Relaxed structures from a DFT study of these cases:
- an O vacancy near the interface of amorphous Al2O3 on amorphous SiO2
- an O vacancy with added 2 H near the interface of amorphous Al2O3 on amorphous SiO2

They can include metastable forms and reference structures, such as a clean host or a free molecule. Learned potentials proposed many of the starting structures, and made any amorphous part.

A periodic cell (Al52H2O147Si35, charge +1, net moment 1 μB), relaxed in r2SCAN:
236
Lattice="11 0 0 0 11 0 0 0 24.3453" pbc="T T T"
Al 2.418 8.406 0.028
Al 5.384 1.004 0.127
Al 2.53 2.916 0.128
O 2.902 6.354 0.183
Si 7.153 7.416 0.239
O 1.076 1.961 0.37
Si 8.93 5.156 0.411
O 4.222 8.707 0.353
O 4.099 2.157 0.504
Al 6.032 4.814 0.579
O 2.407 10.299 0.587
Al 0.905 0.22 0.738
Al 10.547 2.812 0.846
O 7.684 4.349 1.147
O 9.472 1.541 1.186
O 6.098 6.544 1.18
Al 9.877 7.765 1.215
O 8.117 8.313 1.24
Al 3.859 10.018 1.595
O 5.165 0.197 1.743
O 9.569 6.044 1.653
O 1.901 8.005 1.688
O 2.673 3.71 1.762
Al 2.416 6.323 1.916
O 5.471 4.099 2.075
Al 4.202 2.942 2.17
O 10.947 3.545 2.409
O 0.645 10.867 2.494
Al 8.53 1.264 2.564
O 10.548 8.523 2.592
Al 7.446 9.088 2.82
O 7.517 10.834 2.795
O 1.223 5.547 2.947
Al 5.467 6.782 2.909
Al 1.284 9.196 2.857
Al 7.16 4.106 2.993
Al 10.349 5.152 2.99
O 5.834 8.469 2.971
O 7.113 2.268 3.128
Al 1.554 3.695 3.179
O 3.721 6.441 3.171
O 3.097 9.889 3.174
Al 5.956 0.858 3.259
O 4.439 1.992 3.638
O 8.787 4.374 3.699
Al 0.345 0.879 3.902
O 1.675 2.009 3.903
O 6.39 5.609 3.931
O 9.621 1.344 3.969
O 8.424 8.379 4.081
O 10.2 6.252 4.347
Al 10.233 7.983 4.316
O 2.789 4.079 4.438
O 1.006 8.567 4.505
Al 3.886 10.31 4.674
O 5.579 10.865 4.728
Al 3.058 5.769 4.753
Al 3.173 2.354 4.987
Al 9.151 5.159 5.346
Al 9.425 2.352 5.408
O 10.874 3.301 5.449
O 0.27 10.907 5.449
O 3.025 0.551 5.612
O 3.6 8.831 5.616
Al 6.245 5.937 5.75
O 4.421 5.739 5.832
Al 7.924 8.199 5.785
O 8.031 6.368 6.023
Al 1.911 8.348 5.951
O 8.336 3.59 6.053
O 2.006 6.603 6.091
O 6.145 7.74 6.125
O 7.992 10.03 6.115
O 9.864 8.344 6.176
Al 6.522 0.001 6.266
Al 9.725 10.405 6.414
Al 1.615 0.171 6.576
O 9.492 1.211 6.743
O 3.539 2.978 6.699
O 10.304 5.444 6.746
O 6.493 1.59 6.901
Al 4.779 8.514 6.872
O 6.103 4.595 7.037
Al 10.986 3.896 7.062
Al 7.104 3.163 7.201
Al 4.336 4.58 7.273
O 1.699 9.53 7.338
O 5.652 9.972 7.366
Al 9.827 6.889 7.6
O 1.277 1.462 7.71
O 1.548 4.244 7.711
Al 1.835 5.964 7.785
O 10.127 10.452 8.175
Al 10.519 1.286 8.326
Al 2.532 2.829 8.26
O 3.518 5.899 8.344
H 5.739 1.075 8.41
O 10.124 3.076 8.416
O 0.484 6.978 8.446
O 8.759 8.072 8.49
O 3.978 8.673 8.47
O 8.731 5.664 8.772
O 7.332 3.327 9.016
O 4.251 3.655 8.987
Al 2.451 9.368 8.98
Al 5.582 9.555 9.118
Al 8.935 9.655 9.169
H 7.387 10.196 9.152
O 5.565 0.734 9.325
Al 8.984 4.029 9.385
Al 7.763 6.964 9.428
O 6.26 7.93 9.625
Al 5.802 3.786 9.835
O 2.602 10.88 9.894
O 1.949 2.735 9.954
O 10.913 0.93 10.164
Al 3.672 5.43 10.157
O 1.751 5.476 10.233
Al 0.696 6.913 10.231
O 1.89 8.278 10.322
O 5.586 5.4 10.398
Al 6.649 1.14 10.643
O 8.357 1.259 10.663
Al 1.647 1.23 10.81
O 9.38 9.871 10.81
O 9.711 4.133 10.952
Si 9.656 0.407 11.139
O 3.986 6.972 11.148
O 10.298 7.308 11.109
Al 4.021 10.676 11.143
O 5.94 2.693 11.238
O 7.782 6.75 11.168
Al 5.856 7.041 11.237
Al 1.536 3.946 11.302
O 3.337 4.204 11.726
Si 2.864 8.017 11.695
O 5.763 0.091 11.796
O 3.106 0.967 12.018
Si 9.079 7.128 12.136
O 0.929 2.311 12.187
O 3.515 9.366 12.155
O 7.601 4.175 12.486
Si 9.216 4.36 12.478
O 0.862 4.866 12.647
O 10.047 0.665 12.673
O 1.859 7.308 12.711
Si 6.422 3.177 12.771
O 6.018 7.864 12.771
O 9.379 5.845 13.063
O 8.603 8.307 13.124
Si 10.753 1.994 13.308
Si 3.654 4.084 13.341
Si 6.075 0.331 13.423
O 6.852 1.769 13.458
O 9.749 3.222 13.456
O 5.263 3.999 13.508
Si 1.54 5.959 13.59
Si 3.212 1.117 13.663
Si 7.109 8.49 13.771
O 3.08 2.698 13.973
O 6.922 10.115 13.971
O 4.652 0.541 14.121
O 2.983 5.342 14.1
O 2.133 0.21 14.424
O 0.119 1.672 14.832
O 0.586 6.437 14.768
O 7.044 7.85 15.246
Si 1.072 0.618 15.592
Si 10.931 6.549 16.224
O 0.291 10.35 16.159
O 9.753 5.46 16.458
O 10.296 8.02 16.467
O 1.843 1.345 16.781
Si 6.848 7.912 16.849
O 5.372 7.349 17.201
O 1.12 6.305 17.273
Si 10.675 9.361 17.284
O 7.069 9.483 17.312
O 8.121 1.247 17.607
O 1.717 3.767 17.65
O 7.771 6.789 17.558
Si 8.8 5.568 17.777
O 3.168 8.345 17.906
O 8.14 4.072 17.981
O 9.437 10.048 18.035
Si 1.874 2.24 18.109
Si 7.951 10.649 18.085
Si 1.854 5.261 18.242
O 3.411 5.718 18.253
Si 4.202 7.146 18.268
O 0.683 8.997 18.477
Si 7.978 2.571 18.608
O 3.303 2.015 18.84
O 9.725 6.106 19.002
Si 2.188 9.01 18.999
O 0.744 1.732 19.182
O 2.623 10.525 19.244
O 6.499 2.327 19.258
O 7.29 10.814 19.568
O 1.1 5.243 19.686
O 4.723 7.295 19.815
Si 3.327 0.799 19.915
O 9.042 2.468 19.852
O 4.827 0.423 20.245
Si 6.326 0.985 20.173
Si 10.668 5.758 20.276
O 2.343 8.126 20.35
Si 0.792 1.411 20.791
Si 3.682 7.533 21.044
O 9.726 4.729 21.087
O 2.375 1.238 21.177
Si 9.584 3.158 21.23
O 10.959 0.121 21.27
O 0.016 6.851 21.379
O 0.08 2.628 21.572
O 6.627 1.371 21.685
O 3.403 6.201 21.905
O 4.322 8.635 22.043
O 9.925 8.979 22.136
O 8.582 2.852 22.46
Si 10.112 10.523 22.532
Si 0.032 7.883 22.604
O 8.679 0.234 22.736
Si 7.731 1.529 22.836
O 1.539 8.378 22.915
O 2.517 4.077 23.239
Si 3.457 5.373 23.287
Si 5.081 9.15 23.337
O 5.158 10.722 23.373
O 6.493 8.362 23.497
O 4.985 4.916 23.603
O 8.028 6.226 23.878
O 10.521 7.352 24.048
O 10.851 10.531 23.954
O 6.91 1.745 24.212
O 10.048 4.183 24.227

A periodic cell (Al52H2O147Si35), relaxed in r2SCAN:
236
Lattice="11 0 0 0 11 0 0 0 24.3453" pbc="T T T"
Al 2.412 8.446 0.004
Al 5.392 1.014 0.106
Al 2.526 2.918 0.103
O 2.917 6.363 0.167
Si 7.163 7.412 0.226
O 1.069 1.965 0.339
O 4.218 8.731 0.32
Si 8.932 5.155 0.384
O 4.09 2.147 0.47
O 2.402 10.33 0.532
Al 6.037 4.804 0.559
Al 0.892 0.232 0.746
Al 10.548 2.818 0.832
O 7.692 4.345 1.118
O 9.474 1.545 1.17
O 6.107 6.533 1.156
Al 9.894 7.763 1.2
O 8.137 8.313 1.211
Al 3.854 10.058 1.546
O 9.569 6.045 1.621
O 5.185 0.208 1.713
O 2.68 3.706 1.728
O 1.931 8.038 1.668
Al 2.433 6.353 1.904
O 5.478 4.075 2.04
Al 4.201 2.93 2.147
O 10.951 3.548 2.387
O 0.639 10.88 2.496
Al 8.553 1.263 2.565
O 10.586 8.513 2.567
Al 7.469 9.09 2.8
O 7.538 10.833 2.772
O 1.214 5.56 2.876
Al 5.483 6.783 2.896
O 5.863 8.464 2.907
Al 1.301 9.211 2.861
Al 7.171 4.094 2.972
Al 10.348 5.154 2.96
O 7.129 2.265 3.095
Al 1.565 3.72 3.147
O 3.076 9.964 3.104
O 3.734 6.454 3.164
Al 5.974 0.859 3.251
O 4.442 1.984 3.612
O 8.795 4.38 3.675
Al 0.369 0.894 3.925
O 1.693 2.033 3.859
O 6.391 5.577 3.894
O 9.637 1.341 3.969
O 8.472 8.381 4.038
O 10.215 6.25 4.314
Al 10.277 7.979 4.303
O 2.811 4.116 4.392
O 1.026 8.566 4.507
Al 3.862 10.372 4.606
O 5.574 10.828 4.673
Al 3.092 5.793 4.773
Al 3.17 2.377 4.966
Al 9.183 5.157 5.337
Al 9.433 2.337 5.423
O 10.909 3.257 5.445
O 3.57 8.829 5.406
O 0.305 10.904 5.464
O 3.02 0.581 5.582
Al 6.277 5.901 5.712
Al 7.968 8.176 5.733
O 4.443 5.794 5.867
O 6.19 7.732 5.881
O 8.053 6.351 6.018
Al 1.94 8.375 5.98
O 8.403 3.619 6.063
O 2.043 6.616 6.104
O 8.001 9.991 6.117
O 9.897 8.329 6.156
Al 6.509 10.965 6.241
Al 9.735 10.394 6.412
Al 1.653 0.172 6.609
O 6.61 1.609 6.603
O 3.499 3.001 6.647
Al 4.769 8.413 6.57
O 9.511 1.191 6.74
O 10.367 5.454 6.695
O 6.112 4.545 6.963
Al 0.002 3.889 7.052
Al 7.13 3.124 7.157
Al 4.36 4.516 7.279
O 5.602 9.866 7.256
O 1.855 9.57 7.367
Al 9.909 6.876 7.595
O 1.285 1.462 7.728
O 1.544 4.238 7.728
Al 1.894 5.952 7.798
O 3.978 8.251 8.104
O 10.102 10.427 8.172
Al 10.517 1.268 8.326
Al 2.537 2.822 8.286
O 10.137 3.059 8.393
O 3.534 5.712 8.422
O 0.54 6.969 8.449
O 8.798 8.03 8.483
O 8.859 5.616 8.756
O 4.277 3.446 8.924
Al 5.561 9.076 8.86
O 7.349 3.339 8.966
Al 2.803 9.381 9.023
Al 8.892 9.631 9.142
H 7.257 10.048 9.128
H 5.782 1.096 9.195
Al 8.999 3.975 9.375
Al 7.88 6.868 9.426
O 6.294 7.635 9.544
Al 5.784 3.633 9.806
O 4.44 9.84 9.859
O 1.888 2.738 9.979
O 2.32 10.86 10.026
O 10.764 0.987 10.164
Al 3.655 5.378 10.246
Al 0.77 6.955 10.234
O 1.744 5.464 10.299
O 2.051 8.227 10.292
O 5.537 5.23 10.454
Al 6.516 1.037 10.579
O 8.221 1.188 10.713
Al 1.514 1.226 10.817
O 9.318 9.843 10.787
O 9.645 4.061 10.979
Si 9.55 0.385 11.135
O 10.339 7.288 11.11
O 7.837 6.661 11.161
O 4.043 6.922 11.207
Al 5.905 6.867 11.23
O 5.909 2.628 11.26
Al 1.488 3.924 11.329
Al 3.816 10.639 11.257
Si 2.91 7.98 11.729
O 5.629 0.062 11.795
O 3.291 4.151 11.772
O 3.022 0.989 12.1
Si 9.121 7.084 12.132
O 0.842 2.287 12.205
O 3.437 9.325 12.335
O 7.537 4.165 12.542
Si 9.152 4.314 12.497
O 9.974 0.62 12.671
O 0.83 4.797 12.712
O 1.839 7.226 12.653
O 6.064 7.765 12.729
Si 6.381 3.119 12.774
O 9.383 5.8 13.069
O 8.626 8.272 13.105
Si 10.671 1.949 13.311
Si 6.014 0.296 13.393
Si 3.613 4.039 13.385
O 6.817 1.718 13.474
O 9.67 3.176 13.489
O 5.218 3.922 13.54
Si 1.523 5.926 13.59
Si 3.175 1.105 13.727
Si 7.117 8.45 13.723
O 6.875 10.064 13.907
O 3.017 2.682 14.062
O 2.963 5.323 14.13
O 4.624 0.528 14.162
O 2.117 0.184 14.507
O 0.047 1.615 14.835
O 0.579 6.473 14.755
O 7.058 7.832 15.215
Si 1.018 0.603 15.616
Si 10.921 6.551 16.207
O 0.252 10.331 16.199
O 9.757 5.445 16.441
O 10.258 8.004 16.491
O 1.749 1.357 16.815
Si 6.854 7.903 16.811
O 5.368 7.37 17.172
O 1.116 6.319 17.255
Si 10.654 9.335 17.315
O 7.088 9.472 17.283
O 7.752 6.764 17.532
O 8.143 1.227 17.611
O 1.721 3.789 17.653
Si 8.797 5.557 17.752
O 3.187 8.393 17.913
O 8.146 4.058 17.965
Si 1.844 2.263 18.122
O 9.43 10.016 18.097
Si 7.95 10.63 18.083
Si 1.855 5.287 18.228
O 3.408 5.754 18.236
Si 4.209 7.176 18.251
O 0.679 8.959 18.492
Si 7.985 2.559 18.596
O 3.284 2.013 18.825
O 9.716 6.108 18.977
Si 2.183 9.016 19.011
O 0.73 1.787 19.224
O 6.499 2.316 19.232
O 2.566 10.54 19.29
O 7.257 10.796 19.551
O 1.103 5.275 19.674
O 4.744 7.304 19.795
Si 3.307 0.816 19.919
O 9.038 2.473 19.851
O 4.809 0.427 20.226
Si 6.311 0.979 20.152
Si 10.665 5.782 20.252
O 2.36 8.113 20.343
Si 0.794 1.44 20.824
Si 3.707 7.533 21.031
O 9.738 4.745 21.065
O 2.385 1.291 21.191
Si 9.569 3.179 21.226
O 0.004 0.123 21.297
O 10.996 6.889 21.344
O 0.046 2.629 21.614
O 6.623 1.367 21.659
O 3.428 6.205 21.891
O 4.343 8.648 22.015
O 9.912 9.002 22.134
O 8.529 2.912 22.429
Si 10.119 10.541 22.543
Si 0.025 7.903 22.586
O 8.705 0.296 22.707
Si 7.721 1.563 22.81
O 1.536 8.395 22.888
O 2.519 4.085 23.216
Si 3.466 5.377 23.279
Si 5.095 9.158 23.317
O 5.185 10.729 23.345
O 6.499 8.358 23.484
O 4.993 4.908 23.58
O 8.035 6.228 23.849
O 10.531 7.354 24.025
O 10.83 10.519 23.977
O 6.904 1.776 24.182
O 10.049 4.18 24.198

A periodic cell (Al52H2O147Si35, charge +2), relaxed in r2SCAN:
236
Lattice="11 0 0 0 11 0 0 0 24.3453" pbc="T T T"
Al 2.418 8.386 0.02
Al 5.388 1.011 0.115
Al 2.537 2.919 0.124
O 2.906 6.354 0.178
Si 7.154 7.418 0.231
O 1.088 1.963 0.375
Si 8.941 5.16 0.405
O 4.22 8.708 0.354
O 4.107 2.167 0.507
Al 6.046 4.818 0.572
O 2.389 10.29 0.587
Al 0.894 0.222 0.729
Al 10.56 2.818 0.839
O 7.698 4.351 1.15
O 9.492 1.543 1.188
O 6.104 6.548 1.182
Al 9.88 7.768 1.194
O 8.118 8.311 1.237
Al 3.847 10.03 1.573
O 5.162 0.198 1.734
O 9.579 6.048 1.65
O 1.899 7.99 1.686
O 2.683 3.727 1.763
Al 2.425 6.311 1.912
O 5.484 4.113 2.079
Al 4.213 2.956 2.163
O 10.96 3.553 2.407
O 0.643 10.869 2.491
Al 8.536 1.26 2.551
O 10.544 8.529 2.575
Al 7.448 9.088 2.806
Al 1.283 9.198 2.834
O 7.518 10.834 2.783
Al 5.478 6.773 2.906
Al 7.171 4.104 2.984
Al 10.362 5.158 2.984
O 1.242 5.551 2.982
O 5.848 8.457 3.009
O 7.124 2.267 3.126
Al 5.961 0.862 3.234
Al 1.564 3.692 3.18
O 3.732 6.435 3.169
O 3.098 9.887 3.163
O 4.446 1.999 3.633
O 8.8 4.364 3.702
Al 0.348 0.883 3.891
O 1.688 2.002 3.901
O 6.405 5.612 3.95
O 9.619 1.332 3.969
O 8.426 8.401 4.084
O 10.186 6.267 4.335
Al 10.228 7.995 4.292
O 2.792 4.072 4.453
O 0.996 8.579 4.493
Al 3.893 10.322 4.648
Al 3.052 5.767 4.736
O 5.585 10.876 4.709
Al 3.183 2.353 4.979
Al 9.133 5.178 5.325
Al 9.423 2.365 5.386
O 10.896 3.274 5.445
O 0.283 10.909 5.452
O 3.046 0.554 5.619
O 3.587 8.849 5.62
O 4.416 5.732 5.827
Al 6.238 5.943 5.762
Al 7.917 8.215 5.777
Al 1.893 8.355 5.935
O 8.032 6.39 6.038
O 8.348 3.607 6.057
O 2.01 6.617 6.094
O 7.993 10.041 6.123
Al 6.542 0.053 6.222
O 6.138 7.742 6.198
O 9.865 8.354 6.178
Al 9.73 10.414 6.387
Al 1.628 0.176 6.566
O 9.486 1.216 6.73
O 3.534 2.973 6.717
O 10.298 5.448 6.72
O 6.493 1.61 6.904
Al 4.754 8.551 6.864
Al 10.98 3.907 7.037
O 6.104 4.606 7.066
Al 7.113 3.169 7.195
Al 4.331 4.58 7.261
O 5.662 10.017 7.315
O 1.742 9.533 7.353
Al 9.811 6.894 7.557
O 1.28 1.456 7.715
O 1.536 4.262 7.7
Al 1.828 5.979 7.782
Al 2.489 2.843 8.246
O 10.145 10.453 8.154
Al 10.514 1.295 8.293
O 3.521 5.913 8.34
O 10.14 3.078 8.403
O 0.458 6.986 8.433
O 8.738 8.062 8.489
O 4.081 8.802 8.574
H 5.094 0.668 8.739
O 8.746 5.657 8.779
O 7.363 3.313 9.016
O 4.256 3.659 9.007
Al 2.47 9.409 8.996
Al 5.789 9.47 8.986
Al 8.991 9.632 9.145
H 7.402 10.2 9.116
Al 9.014 4.024 9.381
Al 7.793 6.938 9.465
O 5.308 0.272 9.608
O 6.304 7.953 9.707
Al 5.841 3.793 9.804
O 2.605 10.944 9.9
O 1.92 2.765 9.952
Al 3.679 5.385 10.14
O 10.882 0.938 10.156
O 1.747 5.492 10.211
Al 0.679 6.917 10.21
O 1.898 8.273 10.284
O 5.629 5.39 10.392
O 8.307 1.2 10.634
Al 6.621 1.053 10.723
Al 1.584 1.284 10.822
O 9.371 9.857 10.794
O 9.773 4.134 10.943
Si 9.636 0.396 11.128
O 4.005 6.909 11.134
O 10.31 7.305 11.144
Al 3.986 10.87 11.143
O 5.879 2.614 11.171
O 7.796 6.728 11.196
Al 1.498 3.993 11.304
Al 5.874 6.995 11.289
Si 2.917 8.008 11.618
O 3.317 4.197 11.715
O 3.716 9.344 11.842
O 5.737 0.03 11.869
O 3.047 1.016 12.075
O 0.884 2.353 12.193
Si 9.085 7.121 12.169
O 7.592 4.101 12.327
Si 9.202 4.348 12.449
O 0.881 4.963 12.639
O 10.017 0.674 12.657
Si 6.402 3.145 12.709
O 1.947 7.416 12.735
O 6.025 7.831 12.81
O 9.33 5.815 13.079
O 8.604 8.314 13.135
Si 10.716 2.001 13.318
Si 3.648 4.114 13.329
O 6.838 1.747 13.412
O 5.267 3.993 13.442
Si 6.054 0.309 13.489
O 9.704 3.223 13.455
Si 1.578 6.045 13.589
Si 3.185 1.167 13.73
Si 7.115 8.467 13.813
O 3.07 2.75 14.008
O 6.9 10.094 14.028
O 3.018 5.398 14.074
O 4.628 0.574 14.158
O 2.109 0.234 14.449
O 0.081 1.666 14.832
O 0.604 6.514 14.751
O 7.079 7.819 15.272
Si 1.032 0.625 15.621
Si 10.939 6.565 16.219
O 0.259 10.352 16.171
O 9.767 5.464 16.428
O 10.283 8.023 16.479
O 1.809 1.363 16.792
Si 6.871 7.895 16.88
O 5.387 7.347 17.202
O 1.137 6.306 17.251
Si 10.669 9.354 17.308
O 7.094 9.468 17.327
O 8.136 1.228 17.617
O 1.722 3.777 17.644
O 7.783 6.761 17.576
Si 8.825 5.545 17.763
O 3.193 8.36 17.911
O 8.171 4.047 17.958
Si 1.866 2.256 18.125
O 9.447 10.036 18.084
Si 7.961 10.638 18.114
Si 1.87 5.271 18.234
O 3.425 5.726 18.238
Si 4.216 7.151 18.271
O 0.701 8.98 18.472
Si 7.992 2.559 18.611
O 3.3 2.017 18.836
O 9.759 6.079 18.979
Si 2.203 9.013 19.003
O 0.74 1.757 19.201
O 6.509 2.324 19.253
O 2.611 10.535 19.25
O 7.287 10.812 19.587
O 1.131 5.256 19.683
O 4.738 7.291 19.817
Si 3.326 0.806 19.918
O 9.045 2.466 19.864
O 4.826 0.425 20.241
Si 6.323 0.99 20.179
Si 10.69 5.756 20.267
O 2.356 8.125 20.349
Si 0.794 1.411 20.806
Si 3.693 7.529 21.042
O 9.757 4.729 21.085
O 2.381 1.251 21.183
Si 9.585 3.162 21.24
O 10.98 0.103 21.269
O 0.017 6.869 21.354
O 0.066 2.607 21.607
O 6.612 1.384 21.693
O 3.412 6.199 21.902
O 4.322 8.632 22.044
O 9.91 8.98 22.14
O 8.562 2.884 22.461
Si 10.11 10.525 22.525
Si 0.025 7.885 22.59
O 8.689 0.263 22.713
Si 7.73 1.547 22.831
O 1.53 8.379 22.915
O 2.518 4.078 23.237
Si 3.462 5.37 23.281
Si 5.079 9.153 23.334
O 5.145 10.725 23.372
O 6.494 8.369 23.498
O 4.988 4.913 23.608
O 8.023 6.222 23.876
O 10.513 7.333 24.03
O 10.834 10.529 23.957
O 6.92 1.743 24.22
O 10.06 4.187 24.225

A periodic cell (Al52H2O147Si35), relaxed in r2SCAN:
236
Lattice="11 0 0 0 11 0 0 0 24.3453" pbc="T T T"
Al 2.401 8.447 0.024
Al 5.377 1.02 0.135
Al 2.516 2.929 0.132
O 2.889 6.365 0.182
Si 7.143 7.441 0.242
O 4.206 8.726 0.339
O 1.055 1.98 0.356
Si 8.912 5.177 0.408
O 4.087 2.171 0.505
Al 6.009 4.835 0.587
O 2.403 10.326 0.577
Al 0.893 0.241 0.737
Al 10.527 2.832 0.842
O 7.663 4.372 1.139
O 9.45 1.56 1.181
O 6.081 6.567 1.169
Al 9.869 7.784 1.216
O 8.109 8.335 1.241
O 9.558 6.064 1.641
Al 3.858 10.038 1.595
O 5.164 0.218 1.749
O 1.884 8.036 1.677
O 2.655 3.718 1.759
Al 2.397 6.353 1.911
O 5.451 4.113 2.075
Al 4.183 2.955 2.181
O 10.931 3.573 2.396
O 0.632 10.897 2.489
Al 8.519 1.297 2.574
O 10.533 8.555 2.586
Al 7.434 9.121 2.827
O 7.508 10.865 2.805
O 1.206 5.571 2.934
Al 5.448 6.819 2.901
O 5.815 8.509 2.93
Al 1.27 9.225 2.857
Al 7.144 4.137 2.999
Al 10.331 5.177 2.988
O 7.098 2.297 3.126
Al 1.536 3.719 3.18
O 3.704 6.474 3.153
O 3.08 9.927 3.162
Al 5.948 0.879 3.291
O 4.424 2.001 3.643
O 8.773 4.411 3.688
Al 0.336 0.903 3.91
O 1.663 2.037 3.894
O 6.377 5.647 3.904
O 9.617 1.389 3.966
O 8.41 8.427 4.09
O 10.179 6.296 4.324
Al 10.22 8.026 4.326
O 2.787 4.107 4.419
O 0.995 8.598 4.497
Al 3.043 5.801 4.744
Al 3.862 10.354 4.67
O 5.562 10.88 4.756
Al 3.157 2.383 4.998
Al 9.146 5.208 5.349
Al 9.431 2.394 5.413
O 10.879 3.35 5.44
O 0.25 10.935 5.447
O 2.993 0.582 5.608
O 3.583 8.864 5.577
Al 6.228 5.977 5.73
O 4.41 5.791 5.803
Al 7.921 8.232 5.805
Al 1.903 8.378 5.946
O 8.359 3.644 6.046
O 8.005 6.399 6.007
O 1.989 6.629 6.06
O 6.133 7.796 6.075
O 9.857 8.381 6.175
O 7.963 10.057 6.157
Al 6.478 0.01 6.342
Al 9.7 10.451 6.432
Al 1.591 0.194 6.592
O 9.494 1.259 6.744
O 3.536 3.008 6.688
O 10.318 5.507 6.721
O 6.523 1.642 6.837
Al 4.762 8.546 6.833
O 6.08 4.608 6.966
Al 10.973 3.946 7.065
Al 7.122 3.215 7.191
Al 4.327 4.617 7.261
O 1.673 9.549 7.323
O 5.589 9.996 7.459
Al 9.864 6.928 7.641
O 1.258 1.504 7.695
O 1.544 4.278 7.694
Al 1.856 5.995 7.763
O 10.094 10.496 8.182
Al 10.514 1.329 8.349
Al 2.525 2.868 8.267
O 3.528 5.935 8.299
H 5.784 1.405 8.421
O 10.135 3.127 8.434
O 3.886 8.539 8.368
O 0.525 7.004 8.457
O 8.742 8.121 8.484
O 8.846 5.721 8.779
O 7.358 3.449 8.962
O 4.14 3.737 8.994
Al 2.434 9.334 8.975
Al 5.396 9.359 9.209
Al 8.87 9.719 9.169
H 7.325 10.318 9.197
O 5.596 1.592 9.366
Al 8.968 4.068 9.403
Al 7.8 6.961 9.424
O 6.24 7.788 9.595
Al 5.746 3.528 9.841
O 2.517 10.843 9.868
O 1.943 2.706 9.952
Al 3.725 5.363 10.095
O 10.912 0.948 10.165
O 1.792 5.431 10.228
Al 0.747 6.877 10.249
O 1.934 8.233 10.34
O 5.59 5.234 10.411
O 8.379 1.264 10.643
Al 6.669 1.124 10.678
Al 1.671 1.182 10.796
O 9.384 9.873 10.803
O 9.527 4.106 11.027
Si 9.663 0.411 11.132
O 4.021 6.902 11.125
O 10.331 7.293 11.097
Al 4.104 10.577 11.062
O 7.82 6.689 11.158
Al 5.883 6.874 11.231
Al 1.597 3.903 11.31
O 6.114 2.715 11.409
Si 2.929 7.97 11.697
O 3.362 4.116 11.772
O 5.819 0.11 11.851
O 3.152 0.891 11.978
Si 9.111 7.107 12.122
O 0.965 2.268 12.19
O 3.556 9.323 12.171
Si 9.188 4.361 12.582
O 0.871 4.844 12.613
O 10.041 0.667 12.672
O 1.928 7.254 12.723
O 6.038 7.741 12.759
O 7.604 4.228 12.884
Si 6.462 3.15 12.955
O 9.447 5.865 13.086
O 8.603 8.292 13.093
Si 10.786 1.974 13.305
Si 3.642 3.983 13.386
Si 6.094 0.301 13.474
O 9.834 3.23 13.504
Si 3.225 1.02 13.62
O 6.877 1.725 13.64
Si 1.562 5.908 13.578
O 5.229 3.905 13.652
Si 7.105 8.423 13.746
O 3.045 2.59 13.983
O 6.892 10.034 13.997
O 4.65 0.473 14.146
O 2.955 5.24 14.144
O 2.134 0.115 14.388
O 0.144 1.618 14.829
O 0.608 6.405 14.757
O 7.066 7.777 15.23
Si 1.106 0.562 15.561
Si 10.948 6.514 16.204
O 0.318 10.312 16.167
O 9.769 5.428 16.451
O 10.309 7.982 16.463
O 1.883 1.298 16.751
Si 6.859 7.868 16.824
O 5.381 7.313 17.197
O 1.128 6.27 17.269
Si 10.685 9.325 17.274
O 7.078 9.443 17.29
O 8.135 1.211 17.589
O 1.718 3.729 17.645
O 7.778 6.755 17.558
Si 8.815 5.541 17.765
O 3.166 8.298 17.891
O 8.157 4.042 17.97
O 9.442 10.01 18.022
Si 1.889 2.195 18.074
Si 7.957 10.61 18.059
Si 1.859 5.224 18.235
O 3.418 5.679 18.258
Si 4.209 7.109 18.259
O 0.683 8.964 18.482
Si 7.994 2.538 18.583
O 3.313 1.987 18.824
O 9.735 6.083 18.996
Si 2.195 8.978 18.981
O 0.757 1.676 19.145
O 6.512 2.297 19.232
O 2.649 10.49 19.208
O 7.291 10.78 19.542
O 1.106 5.218 19.683
O 9.055 2.438 19.832
O 4.726 7.277 19.808
Si 3.337 0.766 19.89
Si 6.337 0.957 20.149
O 4.837 0.4 20.233
Si 10.674 5.736 20.272
O 2.349 8.116 20.344
Si 0.798 1.384 20.758
Si 3.691 7.532 21.039
O 9.723 4.706 21.074
O 2.377 1.19 21.151
Si 9.602 3.131 21.206
O 10.935 0.122 21.26
O 0.019 6.824 21.386
O 0.113 2.627 21.522
O 6.648 1.351 21.656
O 3.405 6.209 21.907
O 4.334 8.645 22.024
O 9.934 8.967 22.119
O 8.621 2.803 22.444
Si 10.106 10.51 22.528
Si 0.037 7.874 22.598
O 8.66 0.191 22.747
Si 7.734 1.505 22.823
O 1.542 8.383 22.9
O 2.507 4.086 23.238
Si 3.446 5.383 23.293
Si 5.072 9.17 23.329
O 5.14 10.743 23.37
O 6.487 8.391 23.499
O 4.974 4.925 23.601
O 8.021 6.257 23.874
O 10.855 10.534 23.944
O 10.527 7.371 24.051
O 6.902 1.751 24.185
O 10.02 4.197 24.215
